Relaxed surfaces of TlSe (I4/mcm)

Miller indices refer to the conventional cell with roughly a = 8.0 Å, c = 7.0 Å. A slab's termination, or an adsorbate's site, needn't be the most stable one. Unless it was free, the lattice is the bulk crystal's, which may come from another functional.

A (110) slab (12 Se and 12 Tl atoms), relaxed in r2SCAN+rVV10 with the first 11 atoms held:
24
Lattice="6.6728 0 0 -2.9722 5.9743 0 0 0 30.6258" pbc="T T F"
Se 4.262 1.494 12.08
Tl 0.925 1.494 12.873
Tl 2.775 4.481 12.873
Se -0.561 4.481 13.665
Tl 3.336 0 15.709
Se 5.999 0.417 15.709
Se 2.524 2.57 15.709
Tl -1.486 2.987 15.709
Se -0.561 4.481 17.753
Tl 0.925 1.494 18.545
Tl 2.775 4.481 18.545
Tl 0.925 1.494 7.437
Tl 2.775 4.481 7.437
Se 4.262 1.494 7.827
Se 1.242 3.364 9.828
Se -2.364 5.597 9.828
Tl 3.348 0.019 10.018
Tl 5.175 2.968 10.018
Se 4.262 1.494 19.15
Se 1.164 3.413 21.134
Se -2.285 5.549 21.134
Tl 3.342 0.009 21.301
Tl 5.181 2.978 21.301
Se 4.262 1.494 23.234

A (301) slab (20 Se and 20 Tl atoms), relaxed in r2SCAN+rVV10:
40
Lattice="8.0224 0 0 -4.0112 11.2788 0 0 0 27.099" pbc="T T F"
Se 6.666 0.943 7.249
Tl 4.074 3.684 7.95
Se -2.571 8.749 8.353
Tl -0.446 3.047 8.544
Se -1.473 5.348 8.59
Tl -3.815 10.971 9.045
Tl 0.253 11.249 9.179
Se 2.463 5.595 9.75
Se 1.538 1.902 9.882
Tl 3.963 7.749 10.322
Tl -0.176 7.837 10.296
Se 5.419 2.348 10.939
Se 2.616 9.965 11.049
Tl 3.975 4.52 11.688
Tl -0.069 4.61 11.769
Se -1.44 10.363 12.171
Se 5.427 6.687 12.368
Tl 0.062 1.211 12.885
Tl 4.031 1.211 12.978
Se 1.412 7.047 13.411
Se 2.599 3.37 13.688
Tl -0.019 9.205 14.121
Tl 3.95 9.205 14.214
Se 6.607 3.73 14.731
Se 5.451 0.054 14.928
Tl 4.081 5.807 15.33
Tl 0.036 5.896 15.411
Se 1.395 0.452 16.05
Se -1.407 8.069 16.16
Tl 4.188 2.58 16.803
Tl 0.048 2.668 16.777
Se 2.473 8.514 17.217
Se 1.548 4.822 17.349
Tl -0.253 10.447 17.92
Tl 3.815 10.725 18.054
Se 5.484 5.069 18.509
Tl 4.457 7.37 18.555
Se 6.582 1.668 18.746
Tl -0.062 6.733 19.149
Se -2.655 9.474 19.85
